Relaxed structures from a DFT study of an O vacancy near the interface of amorphous Al2O3 on β-Ga2O3(-201)

They can include metastable forms and reference structures, such as a clean host or a free molecule. Learned potentials proposed many of the starting structures, and made any amorphous part.

A periodic cell (Al48Ga60O161, charge +1, net moment 1 μB), relaxed in r2SCAN:
269
Lattice="10.5862 0 0 0.3246 10.5813 0 0 0 25.3893" pbc="T T T"
Al 0.464 9.936 0.029
Ga 5.969 8.655 0.141
Ga 3.666 6.653 0.229
Ga 9.89 2.232 0.347
Ga 7.836 0.124 0.41
Ga 1.667 4.236 0.453
O 3.36 4.855 0.82
O 5.44 6.926 0.781
O 7.615 9.053 1.021
O 0.971 2.668 1.091
O 0.388 5.516 1.099
O 4.769 9.948 1.099
O 9.594 0.459 1.169
O 3.903 1.915 1.216
O 6.159 4.011 1.187
O 8.383 6.117 1.158
O 6.664 1.428 1.252
O 8.699 3.368 1.292
O 2.602 7.697 1.283
O 10.488 8.492 1.304
O 1.853 10.432 1.311
Ga 6.434 5.872 2.035
Ga 4.329 3.762 2.089
Ga 2.071 1.593 2.233
Ga 8.688 8.017 2.198
Ga 3.209 9.27 2.175
Ga 1.035 7.185 2.255
Ga 5.062 0.783 2.432
Ga 7.245 2.886 2.529
Ga 9.359 4.951 2.469
Ga 10.84 10.102 2.632
O 2.75 3.204 3.146
O 4.924 5.303 3.141
O 7.111 7.348 3.15
O 3.314 0.384 3.293
O 5.495 2.504 3.347
O 9.882 6.716 3.261
O 7.666 4.619 3.358
O 2.065 6.022 3.424
O 4.286 8.178 3.412
O 1.488 8.828 3.409
O 0.625 1.068 3.484
O 10.502 3.905 3.522
O 9.254 9.442 3.45
O 6.46 10.239 3.497
O 8.337 1.749 3.581
Ga 3.772 6.491 3.97
Ga 5.983 8.523 4.024
Ga 1.639 4.35 4.06
Ga 7.791 0.091 4.163
Ga 10.011 2.251 4.163
Ga 9.749 6.881 5.139
Ga 3.188 0.517 5.161
Ga 5.372 2.639 5.213
Ga 7.559 4.764 5.219
Ga 1.377 8.953 5.256
O 4.894 0.944 5.712
O 7.079 3.069 5.738
O 9.27 5.196 5.712
O 0.849 7.272 5.734
O 3.068 9.424 5.743
O 4.217 3.84 5.936
O 1.483 4.479 5.922
O 6.404 5.96 5.939
O 3.661 6.602 5.869
O 8.601 8.056 5.944
O 5.86 8.704 5.9
O 7.684 0.257 5.997
O 2.055 1.714 5.958
O 9.869 2.387 5.999
O 10.787 10.167 5.977
Ga 4.849 5.379 6.946
Ga 4.095 8.349 6.947
Ga 0.501 1.131 6.992
Ga 8.103 2.024 7.02
Ga 2.673 3.25 6.973
Ga 10.287 4.141 6.99
Ga 1.896 6.231 6.956
Ga 7.05 7.486 6.963
Ga 9.23 9.586 6.992
Ga 6.252 10.478 6.98
O 9.315 0.775 8.005
O 6.541 1.443 8.003
O 0.917 2.898 7.993
O 8.726 3.572 8.009
O 3.1 5.018 7.981
O 0.346 5.657 7.999
O 5.277 7.12 7.974
O 2.523 7.777 7.954
O 7.458 9.226 7.991
O 4.713 9.887 7.981
O 1.542 0.059 8.214
O 3.722 2.186 8.2
O 5.892 4.316 8.203
O 8.085 6.418 8.209
O 10.27 8.518 8.217
Ga 3.238 0.504 8.764
Ga 5.399 2.645 8.791
Ga 7.573 4.759 8.806
Ga 9.777 6.844 8.795
Ga 1.381 8.957 8.775
Ga 5.172 7.252 9.843
Ga 9.198 0.908 9.864
Ga 0.79 3.043 9.855
Ga 2.979 5.15 9.853
Ga 7.349 9.36 9.855
O 0.309 1.356 10.409
O 2.493 3.467 10.403
O 4.672 5.583 10.429
O 6.863 7.681 10.422
O 9.04 9.805 10.417
O 3.122 0.64 10.623
O 8.04 2.112 10.628
O 10.214 4.239 10.623
O 4.004 8.441 10.607
O 1.254 9.091 10.633
O 6.188 10.572 10.606
O 5.294 2.772 10.653
O 7.47 4.892 10.672
O 1.824 6.339 10.651
O 9.664 6.986 10.66
Ga 1.354 0.28 11.627
Ga 6.483 1.527 11.638
Ga 4.641 9.983 11.615
Ga 3.532 2.41 11.66
Ga 8.669 3.656 11.652
Ga 5.698 4.529 11.704
Ga 0.259 5.763 11.677
Ga 7.89 6.628 11.71
Ga 2.455 7.872 11.651
Ga 10.085 8.735 11.664
O 1.989 1.806 12.644
O 10.707 10.285 12.634
O 4.736 1.173 12.712
O 6.93 3.295 12.732
O 4.13 3.955 12.668
O 6.323 6.065 12.708
O 8.527 8.172 12.666
O 2.879 9.612 12.662
O 7.517 0.454 12.841
O 9.712 2.588 12.841
O 1.296 4.681 12.85
O 9.115 5.407 12.776
O 0.685 7.531 12.774
O 5.676 8.916 12.831
O 3.459 6.849 12.94
Ga 9.219 0.905 13.345
Ga 0.825 3.002 13.391
Ga 2.965 5.153 13.445
Ga 7.363 9.354 13.4
Ga 5.157 7.273 13.456
Al 2.797 9.736 14.429
Al 4.672 1.213 14.511
Al 6.883 3.378 14.521
Al 9.138 5.482 14.597
Al 0.565 7.639 14.583
O 6.299 1.762 15.015
O 4.455 10.157 14.95
O 8.533 3.861 15.104
O 0.188 5.972 15.114
O 2.169 8.235 15.146
O 1.302 0.243 15.154
O 9.086 0.997 15.188
O 0.745 2.92 15.225
O 5.667 4.528 15.204
O 7.26 9.497 15.247
O 2.879 5.052 15.258
O 8.018 6.673 15.314
O 5.333 7.376 15.307
O 3.529 2.308 15.358
O 9.993 8.755 15.382
Al 6.433 6.072 15.905
Al 1.863 1.715 16.012
Al 7.316 0.652 16.094
Al 4.063 3.902 16.074
Al 9.654 2.72 16.215
Al 5.565 9.054 16.157
Al 10.502 10.351 16.167
Al 1.351 5.159 16.431
Al 8.47 8.298 16.41
Al 2.346 8.308 16.944
O 5.659 0.125 17.092
O 0.117 1.37 17.126
O 7.979 2.203 17.137
O 10.469 4.175 17.187
O 8.742 10.188 17.214
O 1.517 6.782 17.342
O 6.759 8.08 17.326
O 3.952 9.047 17.262
O 2.636 4.176 17.424
O 6.925 5.252 17.389
O 1.04 9.442 17.458
O 2.614 1.035 17.561
O 5.09 3.521 17.66
O 9.32 7.199 17.695
Al 4.098 0.136 17.923
Al 6.974 3.427 18.069
Al 1.079 0.416 18.285
Al 8.203 5.967 18.35
Al 3.799 4.123 18.697
Al 0.333 7.442 18.67
Al 7.807 0.615 18.768
Al 10.212 4.124 18.919
O 8.454 4.281 18.995
Al 6.652 8.315 19.09
O 6.602 1.983 19.216
O 10.722 5.759 19.554
O 2.118 7.906 19.629
O 4.365 0.467 19.71
O 4.224 5.537 19.679
O 7.492 6.842 19.714
O 4.941 8.369 19.694
O 7.553 9.691 19.674
O 9.153 0.731 19.859
O 0.468 2.901 19.87
O 10.303 8.597 19.919
O 1.174 0.18 19.96
O 3.498 2.966 20.008
Al 3.638 7.185 20.071
Al 5.172 2.072 20.269
Al 1.938 3.087 20.826
Al 9.056 9.65 20.829
Al 4.403 9.703 20.806
Al 10.529 1.297 20.891
Al 1.231 9.108 20.854
O 5.725 3.564 21.225
Al 0.356 5.846 21.296
Al 4.995 5.322 21.369
Al 8.007 6.53 21.382
O 1.708 4.682 21.682
O 9.266 5.276 21.846
O 4.108 6.905 21.764
O 2.911 9.438 21.78
O 8.617 8.084 21.927
O 10.581 10.27 21.908
O 1.597 1.836 21.958
O 0.905 7.352 22.005
O 6.421 6.207 22.053
O 5.546 9.333 22.093
O 9.513 2.251 22.242
O 7.802 0.068 22.272
Al 6.18 0.048 22.782
Al 5.486 7.636 22.831
Al 8.965 3.784 22.931
O 4.333 4.609 22.945
Al 5.687 3.443 23.012
Al 9.263 0.674 23.209
Al 2.629 4.782 23.222
Al 3.108 9.408 23.567
Al 1.757 1.713 23.682
O 7.297 3.851 23.657
Al 0.964 7.389 23.74
Al 8.624 8.274 23.688
O 6.91 7.945 23.987
O 3.096 0.536 24.091
O 2.104 3.391 24.166
O 2.15 6.145 24.241
O 9.857 7.04 24.243
O 4.266 8.146 24.183
O 1.526 8.964 24.262
O 0.255 1.021 24.355
O 5.4 2.358 24.353
O 9.873 4.161 24.413
O 9.4 9.73 24.378
O 6.222 10.469 24.519
O 8.286 1.648 24.649
Al 4.523 0.951 25.164
Al 6.958 2.875 25.264
Al 9.595 5.657 25.306

A periodic cell (Al48Ga60O161, charge +2), relaxed in r2SCAN:
269
Lattice="10.5862 0 0 0.3246 10.5813 0 0 0 25.3893" pbc="T T T"
Al 0.551 9.927 0.047
Ga 3.67 6.677 0.207
Ga 5.955 8.716 0.217
Ga 9.981 2.216 0.314
Ga 1.692 4.226 0.448
Ga 7.935 0.077 0.482
O 5.501 6.923 0.655
O 6.047 4.179 0.796
O 3.385 4.857 0.803
O 7.667 9.003 1.012
O 1.02 2.658 1.113
O 0.396 5.472 1.131
O 8.408 6.057 1.148
O 9.667 0.445 1.192
O 3.95 1.909 1.227
O 8.634 3.272 1.245
O 4.786 9.901 1.195
O 6.769 1.412 1.335
O 2.64 7.686 1.307
O 10.533 8.463 1.32
O 1.904 10.416 1.331
Ga 6.465 5.868 1.943
Ga 4.342 3.759 2.068
Ga 2.118 1.575 2.248
Ga 8.734 7.99 2.214
Ga 3.237 9.252 2.226
Ga 1.073 7.171 2.271
Ga 5.091 0.753 2.441
Ga 9.39 4.962 2.506
Ga 7.375 2.751 2.655
Ga 10.889 10.083 2.65
O 4.973 5.297 3.067
O 7.129 7.319 3.115
O 2.79 3.199 3.153
O 3.355 0.39 3.316
O 5.556 2.536 3.3
O 7.669 4.552 3.304
O 9.897 6.697 3.275
O 2.1 5.997 3.415
O 4.326 8.141 3.419
O 1.527 8.811 3.427
O 0.696 1.036 3.508
O 10.521 3.863 3.506
O 9.302 9.4 3.457
O 6.514 10.215 3.502
O 8.452 1.651 3.643
Ga 3.812 6.457 3.966
Ga 6.015 8.497 4.03
Ga 1.659 4.336 4.061
Ga 7.839 0.013 4.219
Ga 10.106 2.212 4.219
Ga 3.188 0.533 5.18
Ga 5.368 2.655 5.194
Ga 7.548 4.77 5.193
Ga 9.744 6.894 5.16
Ga 1.376 8.968 5.278
O 4.908 0.958 5.688
O 7.089 3.063 5.69
O 9.263 5.193 5.676
O 0.85 7.279 5.724
O 3.073 9.433 5.741
O 4.209 3.853 5.91
O 1.474 4.483 5.913
O 6.398 5.971 5.908
O 3.664 6.598 5.855
O 8.59 8.077 5.939
O 5.864 8.709 5.897
O 7.682 0.258 6.025
O 2.043 1.728 5.96
O 9.876 2.398 6.025
O 10.775 10.186 5.98
Ga 4.845 5.387 6.938
Ga 1.892 6.236 6.944
Ga 4.095 8.357 6.941
Ga 0.495 1.145 7.028
Ga 8.093 2.038 7.025
Ga 2.666 3.261 6.977
Ga 10.275 4.151 6.992
Ga 7.04 7.497 6.967
Ga 9.223 9.602 7.026
Ga 6.248 10.492 6.986
O 2.519 7.782 7.94
O 9.304 0.79 8.02
O 6.53 1.464 7.997
O 0.909 2.916 7.999
O 8.704 3.591 7.995
O 3.091 5.025 7.965
O 0.332 5.674 7.981
O 5.269 7.125 7.965
O 7.447 9.233 8.001
O 4.706 9.903 7.967
O 1.544 0.064 8.212
O 3.718 2.195 8.19
O 5.884 4.323 8.186
O 8.075 6.423 8.194
O 10.271 8.524 8.208
Ga 3.237 0.515 8.769
Ga 5.388 2.66 8.798
Ga 7.557 4.772 8.814
Ga 9.761 6.857 8.787
Ga 1.381 8.963 8.772
Ga 2.95 5.172 9.833
Ga 5.139 7.271 9.838
Ga 9.164 0.934 9.881
Ga 0.753 3.072 9.86
Ga 7.319 9.379 9.866
O 0.28 1.381 10.404
O 2.462 3.493 10.393
O 4.638 5.604 10.423
O 6.828 7.696 10.421
O 9.012 9.825 10.414
O 5.831 0.014 10.602
O 3.1 0.667 10.62
O 7.993 2.137 10.63
O 10.141 4.267 10.577
O 1.796 6.361 10.641
O 9.624 7.023 10.643
O 3.973 8.482 10.573
O 1.226 9.12 10.621
O 5.263 2.797 10.655
O 7.419 4.913 10.673
Ga 1.324 0.308 11.624
Ga 3.502 2.426 11.648
Ga 0.186 5.796 11.63
Ga 2.421 7.921 11.623
Ga 4.617 10.002 11.618
Ga 6.447 1.546 11.654
Ga 8.619 3.681 11.659
Ga 5.663 4.549 11.709
Ga 7.835 6.657 11.719
Ga 10.048 8.762 11.667
O 1.956 1.835 12.629
O 10.677 10.31 12.625
O 4.708 1.196 12.708
O 4.077 3.988 12.663
O 6.277 6.081 12.726
O 8.492 8.194 12.672
O 2.855 9.644 12.652
O 7.482 0.465 12.845
O 9.664 2.6 12.825
O 6.879 3.324 12.76
O 1.194 4.686 12.765
O 9.061 5.443 12.753
O 0.656 7.563 12.763
O 5.649 8.933 12.84
O 3.437 6.911 12.892
Ga 2.854 5.228 13.256
Ga 9.182 0.918 13.351
Ga 0.776 3.015 13.369
Ga 7.334 9.372 13.432
Ga 5.124 7.297 13.482
Al 2.775 9.751 14.422
Al 4.651 1.225 14.506
Al 6.855 3.397 14.566
Al 9.083 5.536 14.574
Al 0.536 7.683 14.573
O 6.267 1.776 15.023
O 4.427 10.179 14.954
O 1.267 0.251 15.132
O 8.514 3.916 15.077
O 2.7 5.125 15.062
O 10.711 6.025 15.099
O 9.066 0.999 15.189
O 0.707 2.925 15.196
O 2.147 8.257 15.151
O 3.478 2.341 15.295
O 5.581 4.528 15.277
O 7.962 6.699 15.335
O 5.282 7.39 15.336
O 7.238 9.506 15.278
O 9.963 8.777 15.398
Al 3.883 4.023 15.776
Al 1.819 1.714 15.988
Al 6.389 6.107 15.978
Al 7.296 0.707 16.145
Al 9.64 2.755 16.192
Al 5.54 9.084 16.183
Al 10.486 10.373 16.169
Al 1.324 5.247 16.37
Al 8.447 8.305 16.421
O 7.997 2.302 17.044
Al 2.333 8.351 16.958
O 5.643 0.151 17.096
O 0.109 1.401 17.117
O 10.574 4.199 17.192
O 8.722 10.217 17.249
O 2.895 4.345 17.264
O 1.499 6.814 17.331
O 3.938 9.092 17.285
O 6.884 5.23 17.419
O 6.735 8.069 17.354
O 2.599 1.076 17.532
O 1.026 9.484 17.457
O 9.299 7.199 17.726
Al 4.089 0.199 17.931
O 5.266 3.298 18.235
Al 7.105 3.365 18.197
Al 1.072 0.453 18.289
Al 8.164 5.969 18.355
Al 3.861 4.237 18.696
Al 0.343 7.42 18.688
Al 7.882 0.476 18.869
Al 10.263 4.15 18.919
O 8.518 4.312 18.991
Al 6.647 8.284 19.127
O 6.883 1.865 19.318
O 4.286 5.645 19.641
O 0.195 5.758 19.589
O 2.155 7.928 19.617
O 4.425 0.609 19.702
O 4.955 8.454 19.732
O 7.625 9.58 19.743
O 7.457 6.793 19.758
O 9.262 0.612 19.891
Al 5.231 2.357 19.876
O 0.418 2.904 19.907
O 3.335 3.074 19.901
O 10.359 8.564 19.945
O 1.246 0.188 19.958
Al 3.676 7.226 20.083
Al 1.907 3.125 20.828
Al 1.296 9.117 20.833
Al 4.424 9.833 20.778
Al 10.576 1.281 20.916
Al 9.138 9.58 20.87
O 5.631 3.628 21.049
Al 0.38 5.847 21.335
Al 5.085 5.239 21.398
Al 8.021 6.476 21.408
O 1.734 4.694 21.744
O 4.107 6.861 21.768
O 2.948 9.467 21.766
O 9.29 5.237 21.892
O 8.724 7.996 21.943
O 10.659 10.239 21.943
O 1.591 1.853 21.958
O 0.953 7.345 22.038
O 5.49 9.399 22.114
O 6.45 6.247 22.163
O 9.507 2.212 22.276
O 8.181 10.542 22.321
Al 5.404 7.636 22.772
Al 8.97 3.747 22.973
Al 6.776 9.991 23.088
Al 9.317 0.628 23.214
Al 2.683 4.812 23.248
O 4.439 4.82 23.208
Al 3.155 9.448 23.546
Al 1.803 1.729 23.667
Al 8.783 8.218 23.689
Al 1.023 7.39 23.763
O 6.979 8.261 23.85
O 7.423 4.009 23.919
O 3.156 0.571 24.076
O 2.2 3.387 24.175
Al 5.657 4.119 24.217
O 4.299 8.175 24.174
O 2.172 6.147 24.294
O 9.919 6.961 24.272
O 1.6 8.961 24.281
O 0.329 1.007 24.372
O 9.506 9.674 24.407
O 5.53 2.407 24.46
O 9.984 4.048 24.453
O 8.366 1.547 24.646
O 6.236 10.504 24.657
Al 4.569 1.069 25.111
Al 9.627 5.563 25.311
Al 7.195 2.748 25.369

A periodic cell (Al48Ga60O161, charge +2), relaxed in r2SCAN:
269
Lattice="10.5862 0 0 0.3246 10.5813 0 0 0 25.3893" pbc="T T T"
Al 0.488 9.969 0.02
Ga 5.984 8.713 0.125
Ga 3.7 6.684 0.241
Ga 9.902 2.273 0.348
Ga 7.843 0.176 0.408
Ga 1.727 4.265 0.418
O 3.408 4.881 0.817
O 5.47 6.966 0.768
O 1.008 2.704 1.047
O 0.445 5.551 1.041
O 7.625 9.103 1.014
O 8.42 6.157 1.141
O 4.789 9.996 1.091
O 9.61 0.5 1.162
O 6.197 4.064 1.207
O 6.684 1.468 1.282
O 3.884 1.934 1.267
O 8.736 3.404 1.319
O 2.617 7.729 1.267
O 10.502 8.522 1.292
O 1.867 10.46 1.301
Ga 6.442 5.905 2.036
Ga 4.34 3.788 2.111
Ga 2.084 1.629 2.229
Ga 1.047 7.209 2.233
Ga 8.701 8.045 2.175
Ga 3.215 9.302 2.173
Ga 5.07 0.815 2.454
Ga 7.264 2.915 2.538
Ga 9.361 4.974 2.457
Ga 10.849 10.132 2.62
O 4.933 5.336 3.146
O 7.125 7.377 3.138
O 2.755 3.237 3.162
O 9.897 6.732 3.243
O 3.319 0.392 3.301
O 5.502 2.537 3.357
O 7.676 4.65 3.364
O 2.07 6.054 3.416
O 4.293 8.202 3.403
O 1.495 8.852 3.396
O 9.266 9.464 3.44
O 0.636 1.101 3.471
O 10.51 3.936 3.515
O 6.465 10.262 3.506
O 8.344 1.775 3.596
Ga 3.774 6.519 3.967
Ga 5.99 8.543 4.014
Ga 1.64 4.385 4.056
Ga 7.803 0.111 4.154
Ga 10.022 2.28 4.154
Ga 9.743 6.889 5.117
Ga 3.179 0.519 5.159
Ga 5.364 2.649 5.218
Ga 7.555 4.774 5.218
Ga 1.368 8.958 5.239
O 4.88 0.956 5.72
O 7.068 3.084 5.749
O 9.263 5.211 5.718
O 0.836 7.284 5.733
O 3.053 9.43 5.75
O 4.204 3.843 5.942
O 1.473 4.49 5.922
O 6.39 5.96 5.938
O 3.648 6.609 5.867
O 8.588 8.058 5.928
O 5.845 8.707 5.894
O 7.671 0.265 5.992
O 2.046 1.716 5.959
O 9.863 2.399 5.995
O 10.775 10.172 5.964
Ga 4.833 5.381 6.937
Ga 1.881 6.232 6.948
Ga 7.035 7.488 6.942
Ga 4.08 8.346 6.941
Ga 0.488 1.134 6.974
Ga 8.088 2.026 7.012
Ga 2.66 3.251 6.965
Ga 10.275 4.144 6.982
Ga 9.216 9.588 6.965
Ga 6.236 10.479 6.97
O 9.297 0.773 7.991
O 6.524 1.442 8.009
O 0.903 2.898 7.989
O 8.716 3.57 8.012
O 3.081 5.014 7.982
O 0.335 5.656 8.004
O 5.255 7.11 7.973
O 2.509 7.771 7.958
O 7.439 9.221 7.975
O 4.7 9.881 7.982
O 1.518 0.066 8.21
O 3.695 2.192 8.216
O 5.862 4.317 8.215
O 8.056 6.422 8.203
O 10.242 8.527 8.208
Ga 3.219 0.499 8.748
Ga 1.359 8.958 8.747
Ga 5.378 2.643 8.792
Ga 7.55 4.757 8.786
Ga 9.752 6.847 8.761
Ga 9.157 0.89 9.838
Ga 0.762 3.014 9.839
Ga 2.947 5.122 9.841
Ga 5.14 7.211 9.832
Ga 7.308 9.338 9.826
O 0.261 1.337 10.408
O 2.449 3.454 10.434
O 6.823 7.666 10.42
O 8.99 9.794 10.412
O 4.626 5.558 10.46
O 3.09 0.607 10.615
O 7.984 2.08 10.61
O 10.184 4.204 10.627
O 9.63 6.97 10.634
O 3.973 8.388 10.62
O 1.224 9.07 10.61
O 6.147 10.537 10.598
O 5.243 2.763 10.671
O 7.428 4.872 10.658
O 1.8 6.298 10.674
Ga 1.317 0.24 11.594
Ga 6.44 1.488 11.619
Ga 8.614 3.624 11.611
Ga 0.21 5.739 11.643
Ga 2.42 7.839 11.642
Ga 10.043 8.712 11.615
Ga 4.607 9.937 11.597
Ga 3.492 2.376 11.661
Ga 5.646 4.5 11.72
Ga 7.843 6.605 11.676
O 1.94 1.766 12.622
O 2.844 9.57 12.645
O 10.669 10.244 12.624
O 4.705 1.13 12.692
O 6.891 3.264 12.726
O 4.067 3.93 12.745
O 9.057 5.393 12.741
O 6.289 6.034 12.709
O 0.652 7.528 12.732
O 8.504 8.129 12.671
O 7.455 0.416 12.85
O 9.63 2.549 12.816
O 5.631 8.869 12.844
O 1.2 4.671 12.895
O 3.399 6.815 13.011
Ga 9.168 0.857 13.318
Ga 0.751 2.951 13.325
Ga 7.325 9.304 13.393
Ga 2.862 5.132 13.463
Ga 5.124 7.223 13.478
Al 2.768 9.677 14.403
Al 4.655 1.139 14.474
Al 6.903 3.333 14.507
Al 9.038 5.495 14.534
Al 0.486 7.72 14.504
O 4.418 10.101 14.938
O 6.258 1.745 15.027
O 10.656 6.06 15.037
O 1.245 0.164 15.114
O 8.539 3.861 15.088
O 2.107 8.196 15.141
O 9.026 0.965 15.171
O 3.466 2.252 15.225
O 0.669 2.819 15.153
O 5.678 4.498 15.16
O 5.277 7.308 15.345
O 7.219 9.44 15.253
O 2.713 4.936 15.378
O 7.944 6.619 15.377
O 9.919 8.762 15.366
Al 4.088 3.847 15.793
Al 1.818 1.639 15.916
Al 6.371 6.013 15.992
Al 7.271 0.626 16.094
Al 9.645 2.657 16.151
Al 5.521 9.008 16.162
Al 10.461 10.331 16.152
Al 1.147 5.365 16.276
Al 8.418 8.273 16.407
Al 2.323 8.307 16.946
O 5.625 0.095 17.057
O 0.087 1.341 17.085
O 8.051 2.261 17.123
O 10.709 4.188 17.169
O 8.697 10.177 17.215
O 1.509 6.769 17.338
O 3.924 9.037 17.259
O 6.721 8.019 17.358
O 0.993 9.424 17.448
O 2.579 1.025 17.483
O 4.342 3.756 17.461
O 6.853 5.126 17.49
O 9.312 7.189 17.688
Al 4.065 0.14 17.894
Al 1.058 0.419 18.257
Al 7.258 3.407 18.291
Al 8.168 5.994 18.352
Al 0.332 7.505 18.7
Al 7.827 0.526 18.771
Al 10.383 4.212 18.894
O 8.637 4.347 18.973
O 6.618 1.907 19.101
Al 4.295 4.229 19.057
Al 6.606 8.311 19.127
O 4.372 0.497 19.649
O 0.219 5.827 19.564
O 2.059 8.03 19.59
O 4 5.772 19.7
O 7.474 6.842 19.726
O 4.909 8.415 19.743
O 7.54 9.671 19.697
O 0.519 2.932 19.838
O 1.17 0.229 19.932
O 9.148 0.753 19.859
O 10.264 8.647 19.922
O 3.514 2.958 20.021
O 5.757 4.017 20.137
Al 5.207 2.074 20.211
Al 3.522 7.348 20.216
Al 1.975 3.105 20.823
Al 1.203 9.184 20.846
Al 4.427 9.792 20.805
Al 10.539 1.338 20.882
Al 9.048 9.67 20.877
Al 5.089 5.461 21.24
Al 0.379 5.862 21.314
Al 8.042 6.563 21.394
O 1.721 4.701 21.669
O 2.932 9.454 21.748
O 9.278 5.291 21.82
O 5.542 1.715 21.94
O 1.592 1.859 21.949
O 4.136 6.946 21.856
O 8.661 8.101 21.935
O 10.614 10.301 21.9
O 0.955 7.374 21.987
O 6.453 6.285 22.059
O 5.567 9.454 22.091
O 9.518 2.27 22.211
O 7.846 0.06 22.285
O 4.399 4.378 22.546
Al 6.207 0.192 22.748
Al 5.534 7.738 22.843
Al 8.932 3.787 22.896
Al 5.609 3.164 22.999
Al 2.756 4.801 23.125
Al 9.292 0.704 23.211
O 7.215 3.761 23.48
Al 3.141 9.466 23.558
Al 1.776 1.767 23.676
Al 1.044 7.406 23.727
Al 8.67 8.321 23.694
O 6.953 8.009 23.987
O 3.111 0.59 24.082
O 2.186 3.451 24.122
O 2.302 6.178 24.169
O 9.923 7.075 24.221
O 4.328 8.254 24.194
O 1.563 8.998 24.247
O 0.269 1.073 24.342
O 9.801 4.192 24.388
O 9.442 9.773 24.381
O 5.317 2.47 24.546
O 6.249 10.576 24.493
O 8.286 1.703 24.653
Al 4.516 0.974 25.208
Al 6.928 2.918 25.276
Al 9.63 5.698 25.286
